Relaxed structures from a DFT study of an O vacancy near the interface of monoclinic HfO2(001) on amorphous SiO2

They can include metastable forms and reference structures, such as a clean host or a free molecule. Learned potentials proposed many of the starting structures, and made any amorphous part.

A reaction's end (HHf50O177Si39, charge +1), relaxed in r2SCAN:
267
Lattice="11.4649 0 0 0.1224 11.5557 0 0 0 26.6217" pbc="T T T"
O 10.502 1.827 0.109
O 0.548 4.074 0.058
O 2.887 8.643 0.091
O 7.937 8.814 0.102
O 3.453 11.319 0.093
O 1.195 6.726 0.224
O 6.144 4.162 0.313
O 2.789 2.292 0.512
O 9.638 5.289 0.523
O 0.588 9.298 0.518
O 7.457 0.232 0.628
O 5.467 6.999 0.742
Hf 5.685 11.384 0.651
Hf 3.555 6.771 0.921
Hf 9.99 9.007 0.97
Hf 0.785 2.225 1.225
Hf 7.754 4.486 1.246
Hf 9.125 0.782 1.403
Hf 4.713 3.185 1.383
Hf 0.123 5.575 1.584
Hf 2.397 10.089 1.551
Hf 6.811 7.991 1.673
O 1.182 0.304 1.784
O 8.293 2.677 1.814
O 3.593 4.901 1.758
O 5.823 9.721 1.883
O 10.62 7.347 2.011
O 5.454 1.44 2.369
O 10.12 10.683 2.409
O 7.734 6.161 2.468
O 0.893 3.764 2.552
O 3.266 8.335 2.572
O 10.803 1.74 2.747
O 8.599 8.667 2.721
O 6.279 4.016 2.831
O 3.827 10.952 2.802
O 1.634 6.255 2.861
O 3.517 2.844 3.231
O 10.301 5.104 3.234
O 8.131 0.553 3.294
O 1.228 9.725 3.283
O 5.868 7.571 3.498
Hf 7.118 2.28 3.683
Hf 2.596 4.607 3.703
Hf 9.47 6.96 3.704
Hf 4.808 9.336 3.75
Hf 0.313 11.544 3.656
Hf 3.95 1.046 4.027
Hf 1.745 7.923 4.135
Hf 8.642 10.293 4.096
Hf 10.831 3.346 4.155
Hf 6.29 5.681 4.17
O 1.91 0.781 4.421
O 8.826 3.039 4.513
O 4.292 5.383 4.492
O 6.625 10.031 4.457
O 11.198 7.545 4.584
O 5.837 1.303 5.045
O 1.278 3.627 5.115
O 8.19 5.92 5.127
O 10.521 10.537 5.064
O 3.619 8.235 5.172
O 11.116 1.459 5.351
O 6.564 3.77 5.395
O 8.911 8.377 5.37
O 4.34 10.708 5.366
O 2.034 6.067 5.455
O 3.564 2.038 5.915
O 1.332 8.963 5.942
O 8.248 11.28 5.944
O 10.466 4.377 5.98
O 5.925 6.571 6.069
Hf 1.56 1.728 6.284
Hf 8.443 4.054 6.348
Hf 10.813 8.617 6.34
Hf 6.246 10.951 6.296
Hf 3.901 6.342 6.389
Hf 9.865 0.414 6.715
Hf 5.287 2.739 6.715
Hf 3.074 9.642 6.749
Hf 0.736 5.053 6.8
Hf 7.669 7.34 6.783
O 8.916 2.229 7.132
O 6.654 9.102 7.098
O 2.098 11.434 7.059
O 4.319 4.513 7.161
O 11.289 6.854 7.265
O 6.169 1.039 7.673
O 1.611 3.341 7.733
O 10.843 10.271 7.674
O 8.536 5.647 7.795
O 3.961 7.944 7.787
O 0.058 1.284 7.966
O 6.963 3.63 8.005
O 9.305 8.199 8.01
O 4.739 10.515 7.954
O 2.412 5.893 8.094
O 8.796 0.095 8.54
O 1.969 9.288 8.547
O 4.237 2.416 8.559
O 11.114 4.698 8.667
O 6.627 7.032 8.709
Hf 7.856 1.868 8.9
Hf 5.627 8.799 8.944
Hf 1.044 11.107 8.877
Hf 3.272 4.174 8.983
Hf 10.184 6.519 9.065
Hf 4.66 0.584 9.296
Hf 0.106 2.872 9.377
Hf 7.037 5.202 9.447
Hf 9.338 9.825 9.352
Hf 2.446 7.537 9.455
O 2.66 0.243 9.683
O 7.342 9.591 9.693
O 9.58 2.454 9.858
O 4.998 4.905 9.896
O 0.485 7.069 9.97
O 11.242 10.097 10.249
O 6.53 0.845 10.282
O 1.987 3.133 10.332
O 4.383 7.699 10.425
O 7.258 3.297 10.538
O 8.903 5.413 10.45
O 5.088 10.208 10.535
O 0.406 0.961 10.568
O 9.623 7.983 10.646
O 2.699 5.591 10.768
O 4.251 1.618 11.107
O 2.095 8.713 11.164
O 8.943 10.948 11.16
O 11.226 3.75 11.322
Hf 2.261 1.16 11.543
O 6.63 6.074 11.529
Hf 9.154 3.605 11.594
Hf 11.506 8.372 11.628
Hf 7.03 10.459 11.601
Hf 4.642 5.924 11.668
Hf 6.06 2.216 11.802
Hf 3.849 9.424 11.928
Hf 10.709 11.552 11.89
Hf 1.531 4.466 12.046
Hf 8.383 6.99 12.314
O 7.471 8.721 12.296
O 2.954 11.069 12.332
O 4.852 3.892 12.577
O 9.579 1.658 12.809
O 10.98 9.863 12.787
O 7.147 0.693 12.888
O 2.446 2.839 12.935
O 7.54 3.098 13.044
O 10.466 7.029 12.955
O 9.436 4.842 13.098
O 4.052 7.669 13.079
O 5.432 10.488 13.114
O 0.673 0.68 13.195
O 1.336 7.577 13.267
O 2.906 5.504 13.392
O 4.741 1.573 13.634
Si 3.922 3.026 13.621
Si 10.867 5.47 13.627
Si 8.189 1.736 13.657
Si 2.789 7.032 13.889
H 0.64 7.615 13.947
Si 5.058 0.033 14.279
O 8.037 6.883 14.258
O 1.692 9.954 14.447
Si 0.882 11.391 14.57
O 3.765 3.472 15.12
O 3.959 11.05 15.143
O 10.871 11.062 15.201
O 8.191 1.742 15.275
O 10.867 5.314 15.29
O 6.172 0.281 15.405
O 2.622 7.609 15.398
O 9.143 8.985 15.392
O 1.609 0.627 15.732
Si 8.358 7.569 15.665
Si 1.77 8.972 15.754
O 0.209 8.662 16.024
Si 10.419 9.725 16.026
Si 6.88 1.462 16.246
O 5.981 2.823 16.371
Si 2.973 11.339 16.378
Si 4.609 3.7 16.48
O 6.991 7.831 16.464
O 4.767 5.306 16.581
O 9.232 6.678 16.713
Si 10.511 5.708 16.844
O 2.461 9.874 16.91
O 0.334 6.486 17.431
O 3.605 0.602 17.526
O 10.095 10.145 17.532
O 4.727 7.82 17.599
O 7.198 0.9 17.72
O 3.639 3.224 17.67
Si 4.314 6.263 17.828
Si 6.258 8.367 17.781
O 6.513 9.953 17.821
O 10.219 4.572 18.021
O 2.761 6.133 18.163
Si 3.199 1.885 18.444
O 1.616 1.809 18.695
Si 1.281 6.372 18.727
Si 7.083 11.172 18.719
O 5.161 5.671 19.066
Si 10.084 10.615 19.068
O 10.889 0.367 19.227
O 6.76 7.757 19.212
O 8.517 10.874 19.43
Si 10.796 4.348 19.564
O 0.747 5.143 19.634
O 1.238 7.729 19.579
Si 0.458 1.471 19.784
O 4.051 1.844 19.792
O 5.921 11.395 19.816
O 11.05 2.807 19.948
Si 6.224 6.442 19.995
O 10.74 9.463 20
O 7.439 5.446 20.284
Si 0.723 8.924 20.504
O 1.862 10.09 20.452
Si 4.865 0.8 20.715
O 9.844 4.869 20.777
O 1.2 0.97 21.154
O 5.453 6.771 21.392
Si 8.408 5 21.492
O 3.825 11.551 21.547
O 5.942 1.643 21.563
Si 2.224 11.22 21.571
O 5.275 4.139 21.935
O 7.823 3.588 22.113
O 0.576 8.46 22.054
Si 6.327 2.979 22.369
Si 5.068 5.65 22.498
O 8.379 6.175 22.642
O 1.731 10.605 23.014
O 3.585 5.774 23.07
Si 0.766 9.323 23.408
O 6.059 5.805 23.768
O 6.116 2.499 23.916
Si 7.448 6.58 23.931
O 10.795 9.802 23.957
O 7.152 8.14 24.222
O 10.134 0.691 24.334
O 11.245 2.979 24.419
O 1.741 4.649 24.36
Si 3.252 5.159 24.539
O 8.292 10.394 24.497
O 3.563 1.43 24.587
O 1.349 8.393 24.597
O 10.752 5.503 24.763
Si 9.819 10.752 24.802
Si 4.849 2.429 24.899
O 4.177 3.886 24.948
Si 0.361 4.347 25.065
Si 11.1 1.603 25.205
O 8.173 5.996 25.264
Si 7.286 9.38 25.273
O 1.14 1.064 25.667
O 3.466 6.229 25.675
O 5.952 10.166 25.7
Si 9.699 6.198 25.766
Si 2.775 1.091 25.969
O 10.15 7.71 26.009
Si 1.386 8.208 26.195
O 5.24 1.819 26.374
O 9.977 10.754 26.425

A reaction's end (HHf50O177Si39, charge +1), relaxed in r2SCAN:
267
Lattice="11.4649 0 0 0.1224 11.5557 0 0 0 26.6217" pbc="T T T"
O 0.537 4.074 0.049
O 10.497 1.827 0.098
O 2.886 8.64 0.082
O 7.944 8.831 0.109
O 3.452 11.317 0.085
O 1.185 6.726 0.212
O 6.144 4.16 0.297
O 2.785 2.291 0.505
O 9.653 5.292 0.535
O 0.593 9.304 0.508
O 7.457 0.248 0.615
O 5.471 7.01 0.744
Hf 5.685 11.397 0.663
Hf 3.56 6.78 0.934
Hf 9.999 9.014 0.97
Hf 0.784 2.232 1.213
Hf 7.755 4.494 1.229
Hf 9.126 0.787 1.393
Hf 4.72 3.19 1.373
Hf 2.407 10.095 1.54
Hf 0.135 5.581 1.579
Hf 6.827 7.992 1.672
O 1.19 0.311 1.772
O 8.305 2.689 1.802
O 3.608 4.903 1.752
O 5.852 9.731 1.887
O 10.634 7.355 2.005
O 5.471 1.45 2.361
O 10.13 10.692 2.399
O 0.912 3.772 2.541
O 7.75 6.167 2.458
O 3.288 8.353 2.563
O 10.815 1.749 2.739
O 8.615 8.672 2.729
O 6.295 4.028 2.817
O 1.666 6.271 2.836
O 3.85 10.966 2.781
O 3.537 2.854 3.225
O 10.329 5.12 3.239
O 8.139 0.56 3.282
O 1.245 9.736 3.271
O 5.885 7.581 3.492
Hf 0.213 0.001 3.645
Hf 7.139 2.296 3.673
Hf 2.62 4.62 3.691
Hf 9.497 6.973 3.706
Hf 4.834 9.352 3.739
Hf 3.972 1.056 4.017
Hf 10.858 3.355 4.146
Hf 1.769 7.936 4.122
Hf 8.667 10.307 4.092
Hf 6.319 5.692 4.161
O 1.933 0.791 4.41
O 8.851 3.042 4.503
O 4.319 5.395 4.479
O 6.653 10.032 4.461
O 11.224 7.568 4.571
O 5.861 1.318 5.034
O 1.306 3.641 5.103
O 8.217 5.933 5.112
O 10.545 10.557 5.05
O 3.644 8.252 5.158
O 11.145 1.475 5.343
O 6.593 3.785 5.382
O 2.059 6.082 5.429
O 8.948 8.392 5.391
O 4.369 10.729 5.35
O 3.589 2.053 5.902
O 1.36 8.979 5.926
O 8.277 11.309 5.931
O 10.496 4.38 5.969
O 5.957 6.6 6.054
Hf 1.589 1.745 6.276
Hf 8.476 4.062 6.333
Hf 10.851 8.625 6.344
Hf 6.277 10.97 6.289
Hf 3.929 6.36 6.369
Hf 9.9 0.43 6.698
Hf 5.31 2.754 6.702
Hf 3.106 9.663 6.731
Hf 0.767 5.068 6.78
Hf 7.698 7.353 6.782
O 2.129 11.454 7.048
O 8.958 2.244 7.138
O 4.359 4.537 7.144
O 6.715 9.135 7.111
O 11.295 6.852 7.233
O 6.205 1.06 7.663
O 1.645 3.359 7.72
O 10.868 10.292 7.656
O 8.566 5.662 7.762
O 4.001 7.967 7.766
O 4.774 10.532 7.94
O 0.091 1.3 7.963
O 7.001 3.636 7.989
O 2.446 5.924 8.053
O 9.347 8.201 8.076
O 8.814 0.097 8.527
O 4.266 2.436 8.541
O 2.005 9.311 8.508
O 11.155 4.712 8.651
O 6.653 7.042 8.688
Hf 7.888 1.887 8.899
Hf 5.666 8.817 8.939
Hf 1.085 11.119 8.872
Hf 3.304 4.204 8.97
Hf 10.223 6.511 9.074
Hf 4.693 0.608 9.283
Hf 9.364 9.871 9.342
Hf 0.151 2.89 9.373
Hf 7.073 5.205 9.403
Hf 2.509 7.566 9.421
O 2.692 0.273 9.676
O 7.393 9.544 9.738
O 9.619 2.462 9.875
O 5.061 4.903 9.873
O 0.537 7.136 9.887
O 11.255 10.097 10.223
O 6.569 0.849 10.266
O 2.003 3.189 10.323
O 8.919 5.363 10.37
O 4.423 7.73 10.394
O 7.294 3.3 10.531
O 5.132 10.236 10.52
O 0.439 0.98 10.563
O 2.784 5.603 10.671
O 9.725 7.823 10.828
O 4.296 1.646 11.081
O 2.125 8.863 11.096
O 8.965 10.969 11.147
O 11.251 3.841 11.312
Hf 2.298 1.218 11.536
O 6.679 6.123 11.53
Hf 9.19 3.644 11.572
Hf 4.676 5.917 11.638
Hf 0.156 8.332 11.632
Hf 7.054 10.477 11.608
Hf 6.103 2.221 11.802
Hf 3.867 9.477 11.909
Hf 10.74 11.544 11.863
Hf 1.524 4.618 12.034
Hf 8.344 7 12.364
O 7.52 8.768 12.365
O 3.007 11.144 12.35
O 4.962 3.873 12.528
O 1.415 6.907 12.582
O 10.983 9.825 12.737
O 9.634 1.662 12.809
O 7.186 0.719 12.879
O 2.471 2.919 12.876
O 7.638 3.131 13.041
O 9.487 5.068 12.979
O 3.989 7.688 12.993
O 5.45 10.52 13.096
O 0.675 0.663 13.179
O 3.173 5.379 13.32
O 10.537 7.178 13.451
O 4.723 1.598 13.617
Si 8.241 1.742 13.649
Si 3.945 3.103 13.572
Si 2.685 6.903 13.598
Si 10.877 5.404 13.834
H 10.646 7.808 14.182
Si 5.01 0.055 14.257
O 7.966 6.877 14.309
O 1.596 9.844 14.286
Si 0.824 11.307 14.504
O 3.825 3.503 15.088
O 2.299 7.425 15.08
O 3.919 11.012 15.103
O 10.784 11.02 15.104
O 8.193 1.707 15.269
O 6.13 0.271 15.386
O 10.666 5.145 15.449
O 8.997 9.008 15.465
Si 1.613 8.819 15.556
O 1.526 0.441 15.736
Si 8.24 7.564 15.723
O 11.509 8.608 15.895
Si 10.324 9.743 16.007
Si 6.88 1.414 16.235
Si 2.902 11.146 16.339
O 5.991 2.771 16.404
Si 4.598 3.614 16.494
O 6.856 7.785 16.488
O 4.782 5.197 16.731
O 2.403 9.628 16.724
O 9.139 6.706 16.779
Si 10.377 5.69 16.965
O 0.218 6.489 17.488
O 10.153 10.212 17.516
O 3.447 0.359 17.576
O 3.561 3.016 17.564
O 4.614 7.747 17.641
O 7.201 0.815 17.698
Si 6.132 8.33 17.806
O 6.384 9.916 17.824
Si 4.241 6.183 17.908
O 2.667 6.021 18.12
O 10.094 4.582 18.152
Si 3.102 1.724 18.401
O 1.522 1.73 18.691
Si 1.224 6.344 18.742
Si 7.037 11.107 18.708
Si 10.053 10.575 19.081
O 5.03 5.679 19.221
O 6.671 7.744 19.23
O 10.782 0.355 19.356
O 8.466 10.741 19.396
O 1.279 7.707 19.585
O 3.981 1.749 19.735
Si 10.742 4.341 19.659
O 0.688 5.144 19.683
Si 0.402 1.447 19.834
O 5.92 11.374 19.838
O 11.025 2.801 20.012
O 10.73 9.392 19.954
Si 6.167 6.449 20.063
O 7.408 5.468 20.315
O 1.828 10.091 20.446
Si 0.719 8.898 20.494
Si 4.825 0.774 20.7
O 9.812 4.865 20.879
O 1.186 0.963 21.186
O 5.867 1.678 21.527
Si 8.355 5.004 21.539
O 5.471 6.812 21.488
Si 2.204 11.205 21.58
O 3.808 11.521 21.557
O 5.242 4.172 21.963
O 0.559 8.443 22.045
O 7.774 3.579 22.121
Si 6.274 2.985 22.364
Si 5.047 5.672 22.558
O 8.324 6.163 22.699
O 1.718 10.58 23.017
O 3.554 5.8 23.096
Si 0.75 9.302 23.404
O 6.018 5.793 23.848
O 6.081 2.481 23.903
O 10.779 9.784 23.948
Si 7.406 6.574 23.991
O 10.136 0.68 24.32
O 7.122 8.138 24.255
O 11.234 2.973 24.41
O 1.713 4.663 24.357
O 8.283 10.392 24.492
O 3.545 1.42 24.579
Si 3.223 5.159 24.554
O 1.339 8.375 24.59
O 10.715 5.492 24.757
Si 9.812 10.745 24.794
Si 4.823 2.422 24.894
O 4.145 3.877 24.942
Si 0.334 4.345 25.059
Si 11.094 1.597 25.196
O 8.147 6.001 25.323
Si 7.278 9.391 25.286
O 1.132 1.06 25.661
O 3.455 6.216 25.698
O 5.945 10.179 25.711
Si 9.692 6.202 25.78
Si 2.766 1.086 25.965
O 10.144 7.713 26.007
Si 1.386 8.206 26.189
O 5.227 1.819 26.367
O 9.978 10.755 26.416

A reaction's end (HHf50O177Si39, charge +1), relaxed in r2SCAN:
267
Lattice="11.4649 0 0 0.1224 11.5557 0 0 0 26.6217" pbc="T T T"
O 10.499 1.829 0.113
O 0.544 4.075 0.061
O 2.886 8.641 0.087
O 7.94 8.817 0.106
O 3.451 11.317 0.09
O 1.189 6.728 0.221
O 6.152 4.158 0.31
O 2.79 2.29 0.515
O 9.647 5.294 0.533
O 0.592 9.302 0.515
O 7.458 0.238 0.632
Hf 5.685 11.388 0.657
O 5.468 6.998 0.755
Hf 3.555 6.774 0.933
Hf 9.996 9.011 0.971
Hf 0.787 2.23 1.226
Hf 7.76 4.49 1.245
Hf 9.127 0.785 1.405
Hf 4.72 3.187 1.379
Hf 2.403 10.092 1.546
Hf 0.132 5.579 1.587
Hf 6.821 7.99 1.675
O 1.184 0.306 1.781
O 8.304 2.684 1.817
O 3.602 4.899 1.758
O 5.838 9.722 1.885
O 10.632 7.352 2.015
O 5.468 1.447 2.369
O 10.128 10.689 2.409
O 7.747 6.164 2.472
O 0.906 3.769 2.554
O 3.279 8.345 2.57
O 8.609 8.672 2.724
O 10.814 1.749 2.752
O 6.291 4.024 2.831
O 3.843 10.961 2.788
O 1.656 6.264 2.854
O 3.534 2.85 3.233
O 10.322 5.112 3.249
O 8.144 0.561 3.298
O 1.24 9.73 3.283
O 5.885 7.579 3.504
Hf 7.135 2.292 3.685
Hf 2.613 4.613 3.702
Hf 9.485 6.967 3.708
Hf 4.823 9.344 3.744
Hf 0.326 11.551 3.654
Hf 3.97 1.05 4.019
Hf 1.759 7.929 4.132
Hf 8.658 10.299 4.095
Hf 10.851 3.351 4.163
Hf 6.308 5.687 4.173
O 1.927 0.791 4.41
O 8.845 3.047 4.521
O 4.308 5.396 4.488
O 6.64 10.042 4.454
O 11.214 7.548 4.586
O 5.855 1.313 5.043
O 1.299 3.633 5.117
O 8.212 5.926 5.132
O 10.536 10.541 5.061
O 3.633 8.242 5.167
O 11.135 1.462 5.352
O 6.584 3.781 5.397
O 8.931 8.386 5.373
O 4.354 10.718 5.354
O 2.046 6.069 5.457
O 3.585 2.042 5.91
O 1.348 8.963 5.941
O 8.265 11.291 5.945
O 10.496 4.369 6.01
O 5.946 6.581 6.07
Hf 1.586 1.734 6.273
Hf 10.833 8.617 6.343
Hf 6.261 10.966 6.289
Hf 8.466 4.061 6.353
Hf 3.919 6.356 6.386
Hf 9.881 0.415 6.71
Hf 5.3 2.757 6.714
Hf 3.092 9.65 6.74
Hf 0.77 5.06 6.813
Hf 7.689 7.352 6.784
O 2.11 11.439 7.044
O 8.945 2.236 7.143
O 6.68 9.119 7.091
O 4.333 4.53 7.153
O 11.305 6.847 7.271
O 6.191 1.058 7.672
O 1.629 3.339 7.733
O 10.863 10.279 7.663
O 8.57 5.658 7.797
O 3.986 7.957 7.782
O 4.757 10.533 7.939
O 0.079 1.293 7.963
O 6.997 3.64 8.005
O 9.333 8.205 8.017
O 2.431 5.912 8.091
O 8.829 0.108 8.549
O 1.996 9.301 8.532
O 4.253 2.443 8.552
O 6.657 7.05 8.699
O 11.164 4.7 8.758
Hf 7.884 1.879 8.905
Hf 5.65 8.821 8.938
Hf 1.074 11.101 8.877
Hf 3.299 4.212 8.999
Hf 10.219 6.529 9.079
Hf 4.679 0.606 9.278
Hf 0.141 2.832 9.352
Hf 7.078 5.223 9.428
Hf 9.367 9.826 9.353
Hf 2.494 7.562 9.472
O 2.673 0.298 9.664
O 7.368 9.582 9.7
O 9.596 2.521 9.889
O 5.056 4.932 9.867
O 0.531 7.074 9.973
O 11.254 10.125 10.229
O 6.548 0.851 10.274
O 1.94 3.275 10.349
O 8.958 5.387 10.443
O 4.433 7.746 10.414
O 7.241 3.308 10.549
O 5.103 10.246 10.518
O 0.431 0.991 10.556
O 2.815 5.654 10.722
O 9.677 7.963 10.67
O 4.26 1.67 11.067
O 2.117 8.832 11.136
O 8.947 10.961 11.148
Hf 2.29 1.224 11.535
O 6.71 6.085 11.511
O 11.262 3.505 11.591
Hf 9.047 3.633 11.625
Hf 7.04 10.462 11.597
Hf 4.726 5.938 11.657
Hf 0.109 8.279 11.705
Hf 6.06 2.189 11.811
Hf 10.725 11.506 11.844
Hf 3.859 9.466 11.92
Hf 1.603 4.716 12.123
H 11.299 2.796 12.262
Hf 8.424 7.021 12.35
O 7.499 8.743 12.315
O 2.992 11.148 12.328
O 4.945 3.879 12.537
O 1.472 6.947 12.689
O 10.988 9.837 12.748
O 9.596 1.662 12.803
O 7.17 0.68 12.889
O 2.466 2.94 12.894
O 10.471 7.064 13.045
O 4.055 7.676 13.022
O 7.556 3.08 13.065
O 9.436 4.885 13.087
O 5.441 10.512 13.094
O 0.659 0.708 13.159
O 3.176 5.383 13.401
O 4.725 1.591 13.596
Si 3.944 3.098 13.589
Si 8.211 1.705 13.666
Si 10.855 5.516 13.702
Si 2.747 6.94 13.681
Si 5.019 0.051 14.255
O 8.023 6.899 14.278
O 1.603 9.883 14.298
Si 0.828 11.345 14.495
O 3.821 3.448 15.115
O 2.382 7.501 15.148
O 3.914 11.025 15.08
O 10.792 11.061 15.09
O 8.191 1.69 15.282
O 6.119 0.284 15.398
O 10.796 5.325 15.352
O 9.002 9.057 15.448
Si 1.626 8.875 15.589
O 1.543 0.504 15.705
Si 8.29 7.597 15.691
O 11.543 8.671 15.962
Si 10.337 9.77 15.988
Si 6.878 1.417 16.256
Si 2.913 11.207 16.324
O 6.005 2.785 16.419
Si 4.614 3.631 16.505
O 6.893 7.79 16.456
O 4.787 5.225 16.672
O 2.415 9.707 16.746
O 9.18 6.738 16.752
Si 10.454 5.763 16.892
O 3.5 0.439 17.525
O 0.259 6.564 17.491
O 10.123 10.277 17.488
O 3.593 3.085 17.618
O 4.648 7.763 17.61
O 7.197 0.823 17.718
Si 6.173 8.329 17.778
O 6.426 9.915 17.818
Si 4.261 6.203 17.866
O 10.175 4.61 18.054
O 2.692 6.048 18.101
Si 3.137 1.76 18.407
O 1.556 1.725 18.686
Si 1.259 6.379 18.739
Si 7.055 11.103 18.721
Si 10.066 10.591 19.061
O 5.054 5.671 19.167
O 6.696 7.732 19.206
O 10.805 0.362 19.36
O 8.485 10.756 19.416
Si 10.768 4.364 19.584
O 1.338 7.723 19.61
O 4.011 1.75 19.743
O 0.71 5.17 19.66
Si 0.422 1.463 19.819
O 5.923 11.351 19.845
O 11.047 2.823 19.949
O 10.758 9.391 19.906
Si 6.175 6.439 20.029
O 7.401 5.445 20.292
Si 0.738 8.92 20.486
O 1.836 10.123 20.451
Si 4.845 0.767 20.707
O 9.812 4.867 20.8
O 1.198 0.997 21.186
O 5.464 6.794 21.449
O 5.901 1.662 21.529
Si 8.372 4.998 21.5
Si 2.209 11.234 21.587
O 3.816 11.538 21.573
O 5.254 4.155 21.952
O 0.556 8.477 22.04
O 7.794 3.579 22.11
Si 6.296 2.978 22.358
Si 5.058 5.661 22.533
O 8.347 6.165 22.657
O 1.716 10.606 23.023
O 3.571 5.786 23.091
Si 0.753 9.323 23.404
O 6.041 5.796 23.813
O 6.094 2.48 23.901
Si 7.432 6.574 23.953
O 10.782 9.796 23.96
O 7.143 8.137 24.235
O 10.131 0.689 24.336
O 11.236 2.979 24.423
O 1.734 4.646 24.368
O 8.284 10.396 24.5
O 3.551 1.427 24.586
Si 3.243 5.155 24.553
O 1.341 8.389 24.591
O 10.745 5.502 24.766
Si 9.812 10.752 24.804
Si 4.838 2.421 24.896
O 4.17 3.881 24.954
Si 0.352 4.346 25.069
Si 11.095 1.603 25.208
O 8.169 5.998 25.285
Si 7.282 9.381 25.28
O 1.134 1.065 25.671
O 3.461 6.22 25.694
O 5.949 10.168 25.709
Si 9.7 6.201 25.774
Si 2.769 1.089 25.97
O 10.15 7.713 26.013
Si 1.385 8.208 26.19
O 5.237 1.815 26.37
O 9.975 10.756 26.427
